Relaxed crystal structures

Ta2CoB2 (P4/mbm), no spin, relaxed in r2SCAN:
{"group": "P4/mbm", "cell": {"a": 5.662, "c": 3.432}, "sites": [["Ta", "4h", 0.1782, 0.6782, 0.5], ["Co", "2a", 0, 0, 0], ["B", "4g", 0.3837, 0.8837, 0]]}
